Relaxed surfaces of ScHf7N10 (P1)

Miller indices refer to the conventional cell with roughly a = 5.5 Å, b = 6.4 Å, c = 7.1 Å, alpha = 77.1°, beta = 97.4°, gamma = 73.2°. A slab's termination, or an adsorbate's site, needn't be the most stable one. Unless it was free, the lattice is the bulk crystal's, which may come from another functional.

A (10-3) slab (35 Hf, 50 N and 5 Sc atoms), relaxed in r2SCAN with the first 18 atoms held:
90
Lattice="6.3504 0 0 -0.1688 15.9572 0 0 0 24.4011" pbc="T T F"
N 4.801 7.947 12.036
N 4.64 14.437 12.014
Hf 0.146 3.331 12.11
N 1.42 11.341 12.147
Hf 0.017 0.024 12.227
Hf 3.219 0.05 12.247
N 4.853 1.539 12.209
N 1.555 1.588 12.154
N 4.817 4.924 12.199
Hf -0.017 6.451 12.183
Hf 3.142 6.451 12.182
N 1.483 7.968 12.22
N 4.774 11.311 12.246
Hf -0.078 12.892 12.181
Sc 3.088 12.853 12.159
N 1.508 4.954 12.346
Hf 6.159 9.563 12.284
N 1.484 14.465 12.387
N 1.507 4.841 7.449
N 1.611 14.234 7.389
N 4.574 1.73 7.729
Sc -0.019 3.192 7.734
N 4.557 7.854 7.733
Hf 3.065 9.581 7.675
Hf 0.044 12.903 7.737
N 1.68 1.693 7.812
Hf 3.11 3.236 7.755
N 4.733 4.829 7.794
Hf -0.03 6.436 7.818
N 1.607 7.86 7.785
N 4.536 11.238 7.753
N 1.564 11.299 7.814
Hf 3.103 12.807 7.811
N 4.591 14.301 7.788
Hf 2.864 15.951 7.766
Hf 3.057 6.345 7.889
N 3.101 9.62 9.709
N 3.232 3.172 9.792
N -0.127 12.753 9.829
Hf 4.756 14.486 9.844
N 3.24 0.074 9.861
Hf 1.544 1.615 9.931
Hf 4.761 1.635 9.883
N 6.28 3.142 9.923
N 6.225 6.504 9.877
Hf 4.729 8.095 9.913
Hf 4.694 11.149 9.9
N 3.172 12.703 9.947
Hf 4.63 4.748 10.04
N 3.209 6.466 9.974
Sc 1.538 8.046 9.988
Hf 1.498 11.175 9.971
N 6.3 0.145 10.122
N -0.069 9.654 10.131
N 0.022 3.294 14.271
N 0.001 12.754 14.269
N 3.118 0.195 14.402
Sc 4.81 1.74 14.412
Hf 4.791 4.874 14.422
N 3.125 6.445 14.427
Hf 1.662 8.106 14.363
Hf 4.706 11.299 14.441
Hf 1.606 1.778 14.486
Hf 1.569 4.831 14.497
N 0.064 6.381 14.476
N -0.007 9.736 14.498
Hf 1.544 11.264 14.469
N 0.117 0.157 14.567
N 3.056 9.741 14.601
N 3.052 12.807 14.565
Hf 1.36 14.362 14.56
N 3.205 3.315 14.679
Hf 3.228 0.119 16.534
Hf 3.264 6.573 16.524
Hf 6.264 0.097 16.639
N 1.759 1.64 16.621
N 4.76 1.588 16.606
N 4.682 5.017 16.567
Sc 0.021 6.43 16.646
N 1.548 8.079 16.604
Hf -0.068 9.677 16.594
Hf 3.146 9.675 16.649
N 4.626 11.171 16.589
Hf 3.296 13.009 16.635
N 1.649 14.501 16.613
Hf 3.243 3.344 16.713
N 1.803 5.026 16.663
N 1.587 11.069 16.661
N 4.564 14.625 16.945
N 4.754 8.117 16.983

A (1-10) slab (28 Hf, 40 N and 4 Sc atoms), relaxed in r2SCAN with the first 27 atoms held:
72
Lattice="7.0957 0 0 -0.5396 9.5184 0 0 0 28.0388" pbc="T T F"
N 1.433 4.347 11.724
Hf 3.614 5.031 11.689
N 5.791 5.764 11.656
Sc 6.452 3.647 12.043
N 4.216 3.041 12.17
Hf 2.253 2.143 12.352
N 0.157 1.634 12.541
N 2.658 0.157 13.01
Hf 0.07 9.051 13.026
N 5.054 8.204 13.236
Hf 2.937 7.644 13.391
N 0.795 7.039 13.52
N 3.743 5.589 13.757
Hf 5.767 6.213 13.766
N 6.233 4.096 14.273
Hf 4.136 3.605 14.413
N 2.146 2.705 14.597
Hf -0.073 2.092 14.729
N 4.982 1.446 15.043
N 0.624 0.029 15.11
Hf 2.805 0.713 15.076
Sc 5.103 8.847 15.43
N 2.868 8.242 15.557
Hf 0.904 7.343 15.739
N 5.904 6.834 15.928
Hf 6.356 4.733 16.413
N 1.31 5.357 16.397
N 1.21 2.998 7.572
Hf 6.396 2.391 7.787
N 4.272 1.785 7.928
Hf 2.171 1.216 8.114
N -0.029 0.493 8.186
N 2.283 8.602 8.281
Hf 4.336 9.304 8.422
Sc 0.15 7.911 8.764
N 5.001 7.417 8.93
Hf 3.022 6.629 9.112
N 0.978 6.039 9.257
Hf 1.393 3.978 9.454
N 3.447 4.524 9.58
N 6.401 2.977 9.761
Hf 4.263 2.499 10.005
N 2.135 1.819 10.115
N 5.081 0.38 10.367
Hf 0.031 1.014 10.458
N -0.021 8.431 10.861
Hf 4.992 7.9 11.065
N 2.972 7.038 11.193
Hf 0.732 6.368 11.395
N 4.263 3.901 16.638
Hf 2.111 3.429 16.705
N 0.016 2.686 16.914
N 2.93 1.243 17.132
Hf 4.951 1.881 17.116
Hf 2.736 8.835 17.743
N 4.862 9.324 17.701
N 0.746 7.906 18.036
Hf 5.635 7.242 18.164
N 6.356 5.207 18.55
N 3.594 6.592 18.617
Sc 4.27 4.365 18.739
Hf 1.411 5.844 18.723
N 2.092 3.882 18.799
Hf 0.194 2.86 19.03
N 5.194 2.513 19.161
Hf 5.48 0.476 19.727
N 2.876 9.159 19.923
N 0.382 1.052 19.96
Hf 0.636 8.609 20.034
N 5.63 8.002 20.184
Hf 3.496 7.361 20.498
N 1.554 6.769 20.609
